Relaxed structures from a DFT study of an O vacancy near the interface of amorphous Al2O3 on amorphous InGaZn4O7

They can include metastable forms and reference structures, such as a clean host or a free molecule. Learned potentials proposed many of the starting structures, and made any amorphous part.

A periodic cell (Al52Ga11In11O154Zn44, charge +1, net moment 1 μB), relaxed in HSE06:
272
Lattice="11 0 0 0 11 0 0 0 25.5228" pbc="T T T"
Al 3.655 1.432 0.017
Zn 3.872 4.476 0.041
Zn 0.561 1.387 0.249
Al 10.614 4.631 0.322
O 8.664 7.814 0.266
Zn 2.221 7.003 0.363
Zn 5.09 8.665 0.352
Ga 6.607 0.454 0.52
O 5.709 4.259 0.591
Zn 10.55 7.935 0.625
O 6.917 9.669 0.577
O 3.228 8.911 0.724
In 7.408 5.455 0.914
O 5.981 7.167 1.235
O 3.025 5.635 1.363
Zn 8.642 2.094 1.557
O 3.988 1.879 1.668
O 10.483 1.491 1.855
O 6.835 1.268 2.121
O 10.874 4.488 2.087
O 0.933 7.587 2.091
In 7.739 8.326 2.131
O 7.893 3.729 2.26
In 5.737 3.161 2.423
Zn 4.522 6.467 2.357
Zn 1.425 5.633 2.561
O 8.359 6.38 2.564
Zn 2.472 8.915 2.64
O 1.75 10.689 2.848
Zn 10.81 10.813 2.84
Ga 3.083 0.966 3.038
O 9.588 9.252 2.951
Zn 0.363 2.79 3.166
O 4.888 4.896 3.42
O 3.859 7.889 3.597
O 6.999 9.507 3.634
In 8.968 4.762 3.743
Zn 10.662 7.731 3.651
O 2.215 2.453 3.782
O 4.426 10.986 3.81
Zn 6.345 0.556 3.873
O 5.528 2.475 4.445
O 1.984 5.47 4.447
Zn 5.306 8.934 4.475
Ga 8.681 9.951 4.591
O 10.269 3.345 4.736
In 3.438 3.86 4.726
O 10.309 0.112 4.782
Zn 5.776 5.748 4.919
O 1.018 8.399 4.926
O 10.006 6.303 4.969
Zn 2.683 7.294 5.087
O 7.707 0.37 5.343
O 7.612 5.021 5.377
Zn 0.974 10.32 5.442
O 6.398 7.401 5.608
Zn 4.331 0.569 5.68
In 0.429 4.831 5.76
O 8.995 8.611 5.812
Zn 9.46 1.549 5.905
Ga 8.169 6.862 5.938
O 2.489 0.282 6.204
In 6.477 3.236 6.229
O 4.687 4.63 6.153
O 5.055 9.771 6.216
O 1.901 3.607 6.688
In 10.798 7.933 6.665
O 3.325 7.718 6.856
Zn 6.657 10.799 6.912
Zn 1.57 1.698 7.033
O 5.437 1.453 7.068
O 8.216 2.417 7.146
Zn 5.418 8.149 7.267
O 0.624 6.163 7.446
O 0.818 9.533 7.44
Zn 2.955 9.619 7.371
O 10.754 1.481 7.583
O 8.797 6.899 7.753
Zn 4.727 5.105 8.027
Zn 2.401 6.809 8.25
O 6.289 4.019 8.258
O 6.783 9.598 8.428
Zn 9.717 2.86 8.517
Ga 2.008 3.86 8.548
Zn 4.257 1.195 8.581
O 5.638 6.748 8.568
Zn 0.082 10.85 8.643
Zn 7.016 2.314 8.797
Zn 7.339 5.62 8.856
O 2.614 2.159 8.96
Zn 10.283 5.714 8.954
O 3.889 10.313 8.95
In 8.371 8.507 9.148
O 3.154 5.132 9.174
O 8.827 4.463 9.345
O 0.434 4.01 9.442
O 9.551 10.126 9.701
O 2.384 7.753 9.875
O 5.697 1.393 9.957
O 8.592 2.032 10.074
Zn 5.723 10.231 10.07
O 10.471 7.131 10.269
O 1.2 10.977 10.261
O 7.561 7.094 10.433
Zn 5.559 7.294 10.414
In 2.874 9.627 10.688
Ga 8.597 0.366 10.818
In 2.154 1.705 10.995
Ga 8.444 3.674 11.085
Ga 1.106 7.272 11.06
Zn 3.486 5.122 11.216
O 4.779 8.854 11.265
O 7.207 10.365 11.339
Ga 5.438 2.468 11.394
O 6.63 3.89 11.368
Zn 0.423 4.397 11.388
Zn 10.828 10 11.393
O 3.755 3.207 11.662
Zn 9.014 6.944 11.716
O 9.614 4.929 11.844
O 3.451 0.325 11.862
O 4.953 6.146 11.953
O 1.714 5.78 12.062
O 1.197 8.813 12.059
O 9.799 0.41 12.197
O 0.751 2.658 12.194
O 9.384 8.609 12.696
Zn 6.482 5.303 12.758
O 8.457 2.622 12.871
Zn 4.717 7.839 12.973
Zn 7.752 9.579 12.999
O 5.633 1.613 13.131
Ga 10.186 1.977 13.13
Al 4.121 0.539 13.442
O 7.989 6.197 13.642
Zn 0.018 8.557 13.678
Zn 9.661 5.264 13.78
Zn 4.25 3.304 13.899
O 2.997 7.528 13.889
Al 1.983 6.08 13.993
Ga 7.093 2.438 14.071
O 6.318 8.271 14.141
Zn 1.573 2.654 14.161
O 2.675 4.444 14.244
O 0.218 6.641 14.244
O 6.148 4.068 14.327
O 4.219 9.969 14.335
O 0.189 1.238 14.438
O 3.224 1.657 14.374
O 10.487 3.701 14.39
O 7.18 10.617 14.581
Al 2.843 8.92 14.931
O 1.218 9.604 14.862
Al 7.581 7.291 14.969
Al 5.787 9.713 15.224
Al 0.33 10.972 15.548
O 7.747 1.888 15.728
O 9.06 7.776 15.845
Al 8.101 0.187 15.926
O 9.669 10.401 15.939
Al 5.843 4.741 16.033
O 4.351 5.725 15.987
O 1.823 6.047 16.035
O 4.514 3.279 16.123
Al 10.69 3.754 16.098
Al 2.95 4.443 16.107
Al 0.148 6.696 16.057
O 1.441 3.27 16.253
O 6.914 6.332 16.307
O 5.254 0.125 16.537
O 10.043 5.399 16.582
O 3.165 8.423 16.591
O 6.44 8.928 16.687
Al 9.696 8.952 16.945
Al 4.701 1.754 16.958
O 7.291 4.112 17.035
O 0.828 0.49 17.078
O 0.291 8.181 17.084
O 9.793 2.821 17.223
Al 3.43 6.539 17.324
Al 8.407 5.419 17.445
Al 1.522 1.977 17.471
Al 7.884 2.476 17.499
O 7.707 0.102 17.691
Al 6.397 7.513 17.79
Al 1.879 8.667 17.799
O 3.194 1.512 17.888
O 3.063 4.747 17.905
Al 6.058 10.329 17.947
O 6.011 2.268 18.11
O 4.975 6.623 18.375
O 2.366 7.216 18.621
O 9.353 9.36 18.645
O 7.744 6.64 18.652
O 1.002 2.941 18.865
O 2.141 10.02 18.859
O 9.112 4.588 19.032
O 5.896 8.908 19.003
O 8.706 1.929 19.098
Al 10.11 3.07 19.065
Al 8.882 0.154 19.215
Al 3.21 0.376 19.255
Al 2.337 4.158 19.342
O 4.974 0.189 19.428
Al 5.438 3.065 19.519
O 3.722 3.061 20.037
Al 5.081 6.04 20.008
Al 9.85 8.358 20.006
O 6.186 4.629 20.083
O 1.099 5.271 20.085
Al 8.209 5.626 20.105
O 10.555 0.22 20.247
O 0.584 8.384 20.178
Al 1.98 6.97 20.321
Al 4.906 8.823 20.44
Al 1.049 10.119 20.401
O 7.658 10.94 20.5
O 3.508 5.701 20.636
O 9.359 6.813 20.72
O 2.271 0.44 20.777
Al 6.048 0.488 20.933
O 10.517 2.994 20.935
O 3.23 8.438 20.963
O 5.975 2.302 21.053
O 5.791 7.32 21.061
Al 0.525 4.34 21.432
O 9.094 9.09 21.437
Al 10.76 1.387 21.677
O 5.307 10.003 21.66
Al 3.848 2.81 21.831
O 7.894 5.121 21.841
Al 6.511 3.882 21.909
O 2.212 3.763 22.069
O 1.816 6.716 22.136
Al 8.341 10.538 22.121
Al 8.994 7.531 22.302
O 0.783 10.155 22.39
O 4.809 4.202 22.49
Al 3.31 5.45 22.483
Al 2.291 0.36 22.576
O 9.298 1.014 22.59
O 3.937 1.211 22.595
Al 2.908 8.155 22.734
Al 5.846 7.588 22.827
O 6.8 0.433 22.873
O 1.083 1.692 22.936
O 10.64 4.954 22.85
O 7.658 3.22 23.176
O 4.242 6.943 23.157
Al 8.897 4.54 23.281
O 7.549 7.376 23.306
O 10.441 7.651 23.267
Al 5.044 10.66 23.347
O 3.223 9.916 23.431
Al 7.961 1.582 23.615
Al 0.784 6.441 23.643
Al 10.63 9.407 23.583
O 8.829 9.776 23.752
Al 1.722 3.346 23.864
O 2.289 5.169 24.028
O 5.829 8.993 23.969
O 1.895 7.963 24.217
O 3.213 2.87 24.685
Al 7.679 8.765 24.663
O 5.053 0.477 25.003
Al 2.13 9.662 25.036
O 0.413 3.235 25.081
O 8.966 4.755 25.057
O 0.298 9.656 25.204
O 2.198 0.45 25.343
O 8.045 1.366 25.309
O 0.293 6.184 25.368

A periodic cell (Al104Ga22In22O309Zn88, charge +2), relaxed in HSE06:
545
Lattice="11 11 0 -11 11 0 0 0 25.5228" pbc="T T T"
Al -7.329 12.432 0.006
Zn 3.539 15.41 0.019
Al 3.59 12.384 0.085
O -2.413 7.76 0.159
Zn 0.53 12.387 0.155
O 5.475 14.866 0.151
O -2.421 18.752 0.249
Zn 0.595 1.388 0.279
Zn 2.319 6.964 0.302
Al -0.413 15.614 0.28
Al -0.255 4.631 0.368
Zn -5.903 8.625 0.364
Zn 5.074 8.675 0.396
Zn 2.193 18.013 0.358
Zn -0.449 7.912 0.456
O -4.018 9.71 0.543
Ga -4.374 11.485 0.5
Ga 6.644 11.499 0.538
O 7.003 9.737 0.636
O -5.281 15.363 0.628
Zn -0.503 18.926 0.571
In -3.398 5.83 0.665
O -7.788 8.883 0.758
O 3.192 8.872 0.751
In -3.565 16.558 0.915
O 5.974 7.229 1.345
O 3.028 5.625 1.404
O -4.982 7.202 1.399
Zn 8.622 13.298 1.425
O 2.989 16.651 1.387
Zn -2.362 13.156 1.519
O -7.011 12.9 1.67
O 3.935 12.898 1.723
O -0.512 12.526 1.828
O -0.571 1.57 1.851
O -3.228 3.99 2.036
O -0.112 15.468 2.044
O -0.124 4.523 2.148
O 0.864 7.616 2.09
In 7.726 8.378 2.145
In -3.246 8.456 2.102
O -4.163 12.308 2.111
O 6.872 12.388 2.117
O 0.878 18.603 2.106
In 5.716 14.218 2.265
O -3.097 14.787 2.264
Zn 4.498 6.486 2.388
In -5.255 14.206 2.403
Zn 4.462 17.533 2.361
O -2.356 6.584 2.528
Zn 1.419 5.725 2.562
Zn -8.596 8.944 2.627
Zn 2.381 8.892 2.613
Zn 1.362 16.675 2.551
O -2.588 17.446 2.607
Zn -0.232 10.874 2.82
Zn 10.754 10.879 2.821
O -1.458 9.36 2.941
O -9.296 10.732 2.876
O -1.441 20.309 2.946
Ga -7.933 11.992 3.02
O 1.711 10.673 3.051
Ga 3.054 11.967 3.082
Zn 0.344 13.814 3.142
Zn 0.353 2.817 3.172
O 4.876 15.893 3.296
O 4.86 4.912 3.448
In -2.051 4.834 3.627
Zn -0.486 7.708 3.554
O -7.194 7.924 3.608
O 3.809 7.916 3.614
O -4.038 9.566 3.635
O 6.965 9.565 3.641
Zn -0.404 18.757 3.642
O 2.199 2.472 3.793
O -6.607 11.026 3.829
O 4.427 11.029 3.842
O 2.181 13.459 3.814
In -2.053 15.795 3.767
Zn -4.684 11.609 3.87
Zn 6.323 11.657 3.866
O -5.428 13.512 4.42
O 5.54 13.56 4.367
O 1.989 16.473 4.423
O 1.948 5.486 4.459
Zn -5.708 8.941 4.453
Zn 5.275 8.962 4.454
Ga -2.349 9.998 4.592
Ga 8.637 9.992 4.579
In 3.462 14.861 4.637
O -0.79 3.398 4.695
In 3.404 3.893 4.709
O -0.727 14.394 4.72
Zn -5.237 5.736 4.826
O 10.274 11.147 4.781
O -0.721 11.151 4.791
Zn 5.74 5.746 4.95
O 0.93 8.378 4.876
O 0.969 19.403 4.926
O -1.043 6.309 5.012
O -0.977 17.304 4.99
Zn 2.624 7.332 5.082
Zn 2.641 18.317 5.084
O -3.416 5.024 5.266
Zn 1.003 10.316 5.272
Zn -10.077 10.318 5.428
O -3.323 11.398 5.369
O 7.679 11.413 5.351
O -3.406 16.054 5.4
O -4.643 7.379 5.569
O 6.346 7.408 5.612
In 0.375 4.847 5.741
Zn -6.728 11.512 5.707
Zn 4.277 11.509 5.726
In 0.446 15.841 5.742
O -2.038 19.608 5.747
O -2.062 8.622 5.776
Ga -2.867 6.863 5.905
Zn 9.422 12.557 5.918
Ga -2.888 17.892 5.949
Zn -1.575 12.519 5.956
O 4.654 15.662 6.08
O -5.945 9.752 6.204
O 5.06 9.763 6.213
O -8.571 11.257 6.227
O 2.43 11.252 6.208
In -4.555 14.221 6.236
In 6.459 14.243 6.181
O -6.359 15.608 6.166
In -0.253 7.941 6.609
O 1.818 3.611 6.679
O 1.852 14.598 6.69
In -0.26 18.91 6.658
O 3.262 7.732 6.857
Zn -4.377 10.8 6.919
Zn 6.632 10.807 6.907
O 3.269 18.728 6.857
O -5.619 12.451 7.045
O 5.396 12.472 7.033
Zn 1.528 12.681 7.032
Zn 1.54 1.692 7.054
O 8.196 13.464 7.133
Zn -5.636 8.143 7.247
O -2.806 13.442 7.159
Zn 5.347 8.162 7.272
O 0.566 6.167 7.427
O 0.756 9.502 7.449
Zn -8.15 9.6 7.424
Zn 2.814 9.605 7.431
O 0.594 17.149 7.439
O 0.742 20.516 7.442
O -0.284 1.482 7.587
O -0.283 12.477 7.603
O -2.253 6.911 7.728
O -2.197 17.956 7.742
Zn 4.699 5.107 8.04
Zn 4.694 16.124 7.969
Zn 2.337 6.803 8.242
O 6.261 15.046 8.189
O -4.734 15.028 8.254
Zn 2.366 17.79 8.25
O -4.241 9.621 8.443
O 6.762 9.62 8.429
Zn -1.3 2.867 8.536
Ga 1.971 3.859 8.539
O -5.392 6.757 8.548
Ga 1.992 14.841 8.546
O 5.624 6.753 8.556
Zn 0.051 10.833 8.649
Zn -6.76 12.19 8.591
Zn 4.242 12.194 8.577
Zn -1.286 13.86 8.551
Zn 0.058 21.854 8.656
Zn -3.691 5.634 8.841
Zn -3.987 13.343 8.823
Zn 6.99 13.363 8.789
O -7.149 10.31 8.942
O 3.851 10.309 8.935
O 2.571 13.126 8.917
O -8.423 13.153 8.927
Zn -3.681 16.619 8.877
Zn -0.755 5.73 8.96
Zn -0.724 16.715 8.98
In -2.662 8.512 9.146
O 3.139 16.124 9.136
O 3.112 5.137 9.153
In 8.334 8.529 9.174
O -2.211 4.474 9.341
O -2.187 15.47 9.347
O 0.393 4.018 9.423
O 0.419 15.008 9.442
O -1.485 10.125 9.7
O 9.529 10.136 9.694
O 2.348 7.757 9.859
O -5.308 12.396 9.948
O 5.687 12.407 9.938
O 2.364 18.75 9.863
Zn -5.291 10.234 10.096
Zn 5.695 10.243 10.073
O -2.418 13.036 10.089
O 8.56 13.047 10.063
O -0.551 7.135 10.273
O -9.815 10.976 10.262
O 1.175 10.964 10.261
O -0.53 18.127 10.283
O -3.457 7.094 10.421
Zn -5.464 7.28 10.409
Zn 5.543 7.285 10.41
O -3.447 18.086 10.428
In -8.141 9.617 10.698
In 2.85 9.618 10.695
Ga -2.423 11.365 10.833
Ga 8.578 11.382 10.809
In -8.844 12.696 10.995
In 2.14 12.692 10.985
Ga -2.582 3.682 11.096
Ga 1.087 7.271 11.067
Ga -2.554 14.671 11.112
Ga 1.108 18.264 11.076
Zn 3.47 5.109 11.237
O 4.763 8.847 11.246
Zn 3.481 16.107 11.233
O -6.231 8.845 11.257
O 7.202 10.353 11.316
Zn 0.406 4.399 11.385
Zn -0.206 9.973 11.407
O -3.813 10.376 11.373
Ga -5.572 13.467 11.399
Ga 5.401 13.477 11.39
O -4.372 14.887 11.364
O 6.601 14.896 11.36
Zn 0.43 15.394 11.403
Zn -0.198 20.988 11.409
O 3.702 14.184 11.54
O -7.267 14.189 11.584
Zn -2.015 6.954 11.734
Zn -1.992 17.943 11.734
O -1.401 4.929 11.841
O -7.519 11.318 11.834
O 3.461 11.315 11.839
O -1.38 15.924 11.849
O 4.952 6.137 11.946
O 1.705 5.776 12.05
O -6.052 6.144 11.953
O 1.208 19.817 12.05
O 1.195 8.81 12.063
O 1.721 16.771 12.064
O 0.738 2.659 12.167
O -1.206 11.414 12.191
O 9.787 11.431 12.174
O 0.739 13.65 12.18
O -1.601 8.638 12.674
O -1.587 19.64 12.661
Zn -4.535 5.295 12.784
Zn -4.515 16.301 12.769
O -2.555 2.628 12.867
O -2.526 13.633 12.892
Zn -6.265 7.845 12.987
Zn 4.718 7.838 12.967
Zn -3.253 9.579 13.038
Zn 7.76 9.583 12.984
Ga -0.821 1.987 13.126
O -5.362 12.62 13.136
O 5.618 12.631 13.126
Ga -0.803 12.965 13.134
Al -6.871 11.521 13.429
Al 4.11 11.543 13.426
O -3.008 6.218 13.622
O -2.983 17.222 13.611
Zn 0.017 8.575 13.706
Zn 0.035 19.557 13.685
Zn -1.342 5.268 13.789
Zn -1.32 16.262 13.796
O 3.001 7.535 13.883
O 3.015 18.523 13.894
Al 1.992 6.075 14.013
Zn -6.722 14.269 13.976
Al 2.007 17.072 14.043
Zn 1.567 2.657 14.147
O 6.358 8.307 14.07
Ga -3.886 13.424 14.097
Ga 7.098 13.428 14.089
Zn 4.288 14.269 14.062
O 2.687 4.426 14.216
O 0.216 6.649 14.235
O -4.67 8.289 14.151
Zn 1.568 13.68 14.177
O 0.23 17.653 14.241
O -6.764 9.97 14.341
O 4.232 9.983 14.337
O -7.799 12.642 14.317
O 3.201 12.657 14.336
O -4.82 15.062 14.323
O 2.714 15.434 14.268
O 0.187 1.23 14.416
O -0.512 3.697 14.387
O 0.197 12.241 14.439
O -0.459 14.72 14.414
O 6.162 15.064 14.352
O -3.806 10.614 14.626
O 7.204 10.661 14.558
O 1.244 20.607 14.84
Al -8.136 8.913 14.945
Al 2.851 8.924 14.939
O 1.232 9.625 14.872
Al -3.424 7.286 14.986
Al -3.399 18.316 14.953
Al 5.818 9.733 15.182
Al -5.212 9.721 15.278
Al -10.641 10.97 15.534
Al 0.361 11.004 15.585
O -3.217 12.883 15.75
O 7.774 12.891 15.74
O -1.942 7.801 15.835
O -1.91 18.777 15.84
O 4.345 5.686 15.943
O 9.7 10.39 15.92
Al 8.143 11.192 15.917
O 1.823 6.019 16.002
O -1.297 10.419 15.976
Al -2.883 11.178 15.975
Al -5.123 15.757 16.023
O 4.348 16.702 16.048
O 1.821 17.034 16.022
Al -0.293 3.743 16.102
Al 2.955 4.415 16.096
Al 0.152 6.686 16.055
O -6.464 14.239 16.101
Al -0.251 14.764 16.129
Al 5.871 15.753 16.077
Al 0.166 17.716 16.063
O 1.457 3.245 16.241
O 4.56 14.252 16.183
Al 2.949 15.453 16.172
O -4.127 17.349 16.229
O -4.122 6.322 16.275
O 1.486 14.267 16.295
O -0.946 5.389 16.573
O -7.81 8.432 16.599
O 3.175 8.399 16.584
O 6.502 8.909 16.599
O -5.725 11.114 16.57
O 5.299 11.131 16.585
O -0.905 16.408 16.604
O -4.594 8.905 16.74
O -3.681 4.098 17.049
Al -1.286 8.95 16.963
Al -6.252 12.746 17.001
O -3.653 15.137 17.004
Al -1.275 19.956 16.955
O 0.306 8.165 17.074
O -10.133 11.483 17.059
O 0.891 11.564 17.083
Al 4.794 12.769 17.084
O 0.327 19.201 17.084
O -1.183 2.82 17.238
Al 3.466 6.513 17.299
O -1.184 13.868 17.255
Al 3.474 17.511 17.423
Al 1.562 1.962 17.483
Al -2.549 5.382 17.505
Al -3.083 13.501 17.513
Al 7.93 13.473 17.527
Al -2.491 16.363 17.498
Al 1.606 13.016 17.565
Al 6.446 7.464 17.715
O -3.292 11.073 17.726
O 7.769 11.074 17.684
Al -4.609 7.482 17.836
Al 1.89 8.629 17.816
Al 1.922 19.688 17.814
O 3.084 4.718 17.883
Al 6.162 10.248 17.886
O -7.768 12.508 17.911
Al -4.941 10.296 18.014
O 3.282 12.514 17.981
O 3.043 15.748 17.964
O -4.933 13.318 18.1
O 6.104 13.224 18.23
O 5.017 6.581 18.309
O -6.013 6.589 18.46
O -3.262 6.606 18.598
O 2.412 7.171 18.593
O -3.217 17.606 18.592
O 2.392 18.244 18.648
O -1.567 9.429 18.655
O -1.602 20.37 18.659
O 2.169 10.017 18.817
O 1.043 2.933 18.866
O 6.034 8.834 18.917
O -8.818 10.042 18.879
O 1.062 13.958 18.953
Al -0.852 3.074 19.096
O -1.855 4.581 19.071
O -5.105 8.877 19.091
O -2.259 12.917 19.106
O 8.749 12.914 19.116
Al -0.845 14.076 19.098
O -1.871 15.585 19.086
Al 8.92 11.149 19.246
Al -2.085 11.15 19.233
Al 2.394 4.146 19.347
Al 3.259 11.313 19.265
Al -7.717 11.376 19.294
O -5.937 11.261 19.415
Al 2.464 15.219 19.517
O 4.949 10.872 19.582
Al -5.503 14.03 19.554
Al 5.714 14.115 19.68
Al 5.125 6.041 19.963
Al -1.029 8.484 20.031
Al -1.102 19.403 20.038
O -4.588 4.706 20.058
O 1.144 5.244 20.096
Al -2.828 5.611 20.142
Al -5.852 5.95 20.095
O 0.697 8.375 20.099
O -7.22 14.046 20.055
O 3.918 14.14 20.124
O -4.759 15.622 20.078
O 1.082 16.35 20.056
Al -2.822 16.649 20.115
O -0.346 11.242 20.245
O 0.625 19.416 20.213
Al 2.022 6.947 20.294
Al 4.946 8.881 20.308
O 10.585 11.237 20.265
Al 1.984 17.996 20.347
Al 1.15 10.103 20.408
Al -9.915 10.152 20.413
O -1.695 6.986 20.459
O -3.273 10.819 20.544
O 7.696 10.887 20.534
O 3.556 5.688 20.599
Al -6.008 8.682 20.593
O 3.519 16.604 20.66
O -1.682 17.874 20.702
O -8.686 11.446 20.803
O 2.361 11.433 20.77
O -0.431 2.988 20.941
O 5.826 7.325 20.943
O 3.275 8.488 20.898
O -7.74 8.371 21.007
Al 6.078 11.348 21.011
Al -4.885 11.447 20.968
O -0.521 14.053 20.957
O 5.914 13.097 21.102
O -4.949 13.28 21.08
O -5.203 7.185 21.205
Al 0.463 15.447 21.401
Al 0.616 4.294 21.45
O -1.768 20.157 21.509
O -1.479 9.165 21.623
Al -0.24 12.433 21.632
Al -0.22 1.394 21.712
O -5.733 10.03 21.662
O 5.488 9.726 21.801
Al 4.324 13.644 21.82
Al -7.114 13.813 21.865
Al -4.453 14.897 21.916
O -3.108 16.174 21.875
O -2.58 5.515 22.026
O 2.049 14.838 22.04
O 2.289 3.76 22.083
O 1.878 6.711 22.106
Al -1.975 7.28 22.182
Al -2.585 10.456 22.177
Al 8.393 10.572 22.178
O 1.78 17.685 22.158
O 0.988 9.992 22.341
Al -2.002 18.562 22.299
O -10.232 10.231 22.422
Al 3.424 5.507 22.463
Al 2.346 11.315 22.547
O -1.692 12.032 22.528
O -6.14 15.217 22.491
Al 3.21 16.353 22.517
Al -8.685 11.382 22.603
O 4.026 12.101 22.648
O 9.252 12.133 22.578
O -7.057 12.225 22.643
Al 5.829 7.893 22.661
Al 2.912 8.2 22.672
Al -8.051 8.084 22.77
O 4.669 15.08 22.831
O -0.425 16.035 22.844
O -4.168 11.366 22.906
O 6.796 11.424 22.916
O 1.09 12.596 22.904
O 1.093 1.724 22.974
O -0.119 4.784 22.989
O -3.38 7.901 23.004
O 4.304 7.057 23.061
Al -5.059 7.22 23.086
O -0.555 7.477 23.247
O 7.511 7.578 23.21
O -3.312 14.21 23.164
O 4.165 17.83 23.188
Al -2.119 15.553 23.287
O -0.584 18.669 23.315
Al -1.998 4.585 23.359
Al -0.394 9.294 23.357
Al -5.949 10.566 23.373
O 7.559 14.409 23.429
O -7.791 9.903 23.456
O 3.27 9.912 23.485
Al 5.055 10.646 23.452
Al 0.87 6.4 23.63
Al -3.004 12.559 23.585
Al 7.893 12.701 23.566
Al 0.742 17.435 23.648
Al -0.366 20.429 23.586
Al 1.625 14.263 23.744
O 8.859 9.856 23.818
Al 1.751 3.379 23.859
O -2.071 9.93 23.862
O 2.445 5.202 24.041
Al 6.019 15.232 24.012
O -5.273 8.878 24.056
O 5.819 9.044 24.128
O 2.201 16.108 24.087
O -4.486 5.888 24.222
O 1.957 7.917 24.186
O 1.876 18.955 24.227
Al -3.302 8.861 24.542
Al 7.663 8.818 24.663
O 2.976 13.733 24.742
O -7.749 13.873 24.684
Al 2.097 9.602 25.008
Al -8.865 9.651 25.038
O -5.942 11.448 25.022
O 0.268 14.198 24.961
O -1.863 4.739 25.128
O 0.281 9.548 25.055
O 5.046 11.502 25.094
O -2.072 15.789 25.067
O 0.568 3.238 25.205
O 0.298 20.646 25.229
O -2.962 12.438 25.301
O 8.022 12.44 25.27
O 0.41 6.173 25.392
O -8.786 11.434 25.395
O 0.261 17.187 25.389
Zn 3.893 4.505 25.519
O 2.154 11.349 25.507
